Relaxed structures: Im-3m Nb(100) on Pc Ag2ZnSiS4(010)

10 cells of Nb(100) on 2 of Ag2ZnSiS4(010), with [001] along [100]; the film is strained by −2.7% and −4.7% in the plane and +4.2% along its normal. The learned potential PET-MAD placed the film on the substrate, for up to three pairs of terminations. DFT then relaxed up to 6 Å on each side of the interface, with the rest of the substrate held and the rest of the film rigid, and the same atoms of each slab alone.

The interface (Ag24Nb70S48Si12Zn12), relaxed in r2SCAN+rVV10:
166
Lattice="6.4021 0 0 -0.1298 15.7153 0 0 0 43.2" pbc="T T F"
S 3.693 6.219 6.747
S 3.628 14.077 6.747
S 4.041 1.838 7.071
S 3.976 9.695 7.071
Ag 5.93 5.83 7.627
Ag 5.865 13.687 7.627
S 1.083 0.064 7.674
S 1.018 7.921 7.674
Zn 6.156 1.883 7.812
Zn 6.091 9.741 7.812
Si 3.239 0.031 7.887
Si 3.174 7.889 7.887
Ag 3.35 4.118 8.1
Ag 3.285 11.976 8.1
S 0.747 3.829 8.445
S 0.682 11.687 8.445
Ag -0.065 7.834 10.028
S 3.788 7.838 9.973
Ag -0.13 15.692 10.028
S 3.723 15.696 9.973
Si 0.008 3.986 10.45
S 4.279 4.074 10.52
Si -0.057 11.844 10.45
S 4.214 11.932 10.52
Zn 3.191 5.993 11.225
Zn 3.127 13.851 11.225
Ag 3.086 1.981 11.284
S 0.851 5.757 11.275
Ag 3.022 9.839 11.284
S 0.786 13.615 11.275
S 0.596 2.172 11.42
S 0.531 10.03 11.42
S 3.778 6.128 13.497
S 3.713 13.986 13.497
Ag 6.261 5.905 13.631
Ag 6.196 13.762 13.631
S 4.054 1.79 13.654
Zn 6.378 2.027 13.67
S 3.99 9.647 13.654
Zn 6.313 9.884 13.67
S 1.091 0.139 14.422
S 1.026 7.997 14.422
Si 3.217 0.037 14.521
Si 3.152 7.895 14.521
Ag 3.169 3.929 14.725
Ag 3.104 11.786 14.725
S 0.648 3.872 14.897
S 0.583 11.729 14.897
S 3.817 7.801 16.548
S 3.752 15.658 16.548
Ag 0 0 16.72
Ag -0.065 7.858 16.72
Si -0.017 3.966 16.924
Si -0.082 11.823 16.924
S 4.26 4.068 17.023
S 4.195 11.926 17.023
Ag 3.092 1.976 17.814
S 0.821 5.719 17.791
Zn 3.145 5.956 17.775
Ag 3.027 9.834 17.814
S 0.756 13.576 17.791
Zn 3.08 13.813 17.775
S 0.61 2.199 17.948
S 0.545 10.057 17.948
S 3.752 6.212 19.991
S 4.134 1.837 20.108
Ag 6.209 5.979 20.129
Zn 6.248 10.004 20.14
S 3.657 14.002 20.077
Ag 6.187 14.185 20.079
Zn 0.08 2.025 20.247
S 3.882 9.803 20.248
S 0.969 8.068 20.901
Si 3.101 7.976 21.007
Si 3.317 0.124 21.069
S 1.18 0.256 21.335
S 0.794 3.98 21.284
Ag 3.308 3.969 21.27
S 0.223 11.936 21.331
Ag 2.772 11.887 21.497
S 4.303 0.114 22.974
S 3.86 7.775 22.991
Ag -0.042 8.713 23.148
Si 5.869 11.105 23.188
Si 0.36 4.016 23.392
S 4.548 4.063 23.481
S 3.803 11.653 23.894
S 0.838 6.11 24.023
Ag 0.205 15.466 23.975
Ag 2.829 2.193 24.344
Zn 3.181 5.902 24.283
Zn 2.732 15.049 24.547
S 0.224 12.587 24.611
Ag 2.354 8.979 24.709
S 6.009 2.378 25.609
S 5.552 8.849 25.697
Nb 1.252 4.214 25.846
Nb 4.509 13.192 25.974
Nb 4.304 4.096 26.108
Nb 0.69 10.747 26.345
Nb 4.622 0.559 26.405
Nb 0.799 7.128 26.388
Nb 3.945 10.607 26.377
Nb 1.264 13.846 26.355
Nb 1.427 0.977 26.492
Nb 4.017 7.193 26.638
Nb 2.817 2.547 28.083
Nb 6.021 2.543 28.13
Nb 2.558 5.621 28.104
Nb 5.805 5.649 28.071
Nb 2.482 8.868 28.106
Nb 2.577 12.058 28.123
Nb 5.723 8.897 28.231
Nb 5.752 12.052 28.197
Nb 2.817 15.089 28.195
Nb 5.941 15.063 28.178
Nb 1.191 1.026 29.834
Nb 4.387 0.981 29.825
Nb 4.302 4.105 29.773
Nb 0.996 7.277 29.801
Nb 4.201 7.262 29.81
Nb 0.985 10.423 29.826
Nb 4.15 10.402 29.85
Nb 1.071 13.589 29.83
Nb 1.098 4.146 29.855
Nb 4.25 13.538 29.907
Nb 2.692 2.565 31.54
Nb 5.894 2.565 31.54
Nb 2.667 5.708 31.54
Nb 5.868 5.708 31.54
Nb 2.641 8.851 31.54
Nb 5.842 8.851 31.54
Nb 2.615 11.994 31.54
Nb 5.816 11.994 31.54
Nb 2.589 15.137 31.54
Nb 5.79 15.137 31.54
Nb 1.104 0.993 33.253
Nb 4.305 0.993 33.253
Nb 1.078 4.136 33.253
Nb 4.279 4.136 33.253
Nb 1.052 7.279 33.253
Nb 4.253 7.279 33.253
Nb 1.026 10.422 33.253
Nb 4.228 10.422 33.253
Nb 1 13.565 33.253
Nb 4.202 13.565 33.253
Nb 2.692 2.564 34.948
Nb 5.893 2.564 34.948
Nb 2.666 5.707 34.948
Nb 5.867 5.707 34.948
Nb 2.64 8.85 34.948
Nb 5.841 8.85 34.948
Nb 2.614 11.993 34.948
Nb 5.815 11.993 34.948
Nb 2.588 15.136 34.948
Nb 5.789 15.136 34.948
Nb 1.103 0.991 36.553
Nb 4.304 0.991 36.553
Nb 1.077 4.134 36.553
Nb 4.278 4.134 36.553
Nb 1.051 7.277 36.553
Nb 4.252 7.277 36.553
Nb 1.025 10.42 36.553
Nb 4.226 10.42 36.553
Nb 0.999 13.563 36.553
Nb 4.2 13.563 36.553

The strained slab of Im-3m Nb(100) alone (Nb70), relaxed in r2SCAN+rVV10:
70
Lattice="6.4021 0 0 -0.1298 15.7153 0 0 0 23.04" pbc="T T F"
Nb 1.158 4.371 6.346
Nb 4.358 4.37 6.345
Nb 1.077 7.169 6.325
Nb 4.278 7.169 6.325
Nb 1.037 10.134 6.445
Nb 4.238 10.134 6.446
Nb 1.16 1.257 6.519
Nb 4.361 1.257 6.519
Nb 1.032 13.505 6.588
Nb 4.234 13.505 6.588
Nb 2.744 2.649 8.095
Nb 5.945 2.649 8.094
Nb 2.712 5.734 8.128
Nb 5.913 5.735 8.128
Nb 2.666 8.795 8.111
Nb 5.867 8.796 8.111
Nb 2.644 11.952 8.065
Nb 5.845 11.952 8.066
Nb 2.628 15.172 8.052
Nb 5.829 15.172 8.053
Nb 1.036 13.581 9.747
Nb 4.237 13.581 9.747
Nb 1.147 0.993 9.755
Nb 4.348 0.994 9.755
Nb 1.123 4.146 9.803
Nb 4.325 4.146 9.803
Nb 1.088 7.29 9.814
Nb 4.289 7.29 9.814
Nb 1.059 10.44 9.775
Nb 4.26 10.44 9.775
Nb 2.729 2.576 11.526
Nb 5.93 2.576 11.526
Nb 2.703 5.719 11.526
Nb 5.904 5.719 11.526
Nb 2.677 8.863 11.526
Nb 5.878 8.863 11.526
Nb 2.651 12.005 11.526
Nb 5.853 12.005 11.526
Nb 2.626 15.149 11.526
Nb 5.827 15.149 11.526
Nb 1.141 1.004 13.239
Nb 4.342 1.004 13.239
Nb 1.115 4.147 13.239
Nb 4.316 4.147 13.239
Nb 1.089 7.29 13.239
Nb 4.29 7.29 13.239
Nb 1.063 10.433 13.239
Nb 4.264 10.433 13.239
Nb 1.037 13.576 13.239
Nb 4.238 13.576 13.239
Nb 2.729 2.575 14.934
Nb 5.93 2.575 14.934
Nb 2.703 5.718 14.934
Nb 5.904 5.718 14.934
Nb 2.677 8.861 14.934
Nb 5.878 8.861 14.934
Nb 2.651 12.004 14.934
Nb 5.852 12.004 14.934
Nb 2.625 15.147 14.934
Nb 5.826 15.147 14.934
Nb 1.14 1.002 16.539
Nb 4.341 1.002 16.539
Nb 1.114 4.145 16.539
Nb 4.315 4.145 16.539
Nb 1.088 7.288 16.539
Nb 4.289 7.288 16.539
Nb 1.062 10.431 16.539
Nb 4.263 10.431 16.539
Nb 1.036 13.574 16.539
Nb 4.237 13.574 16.539
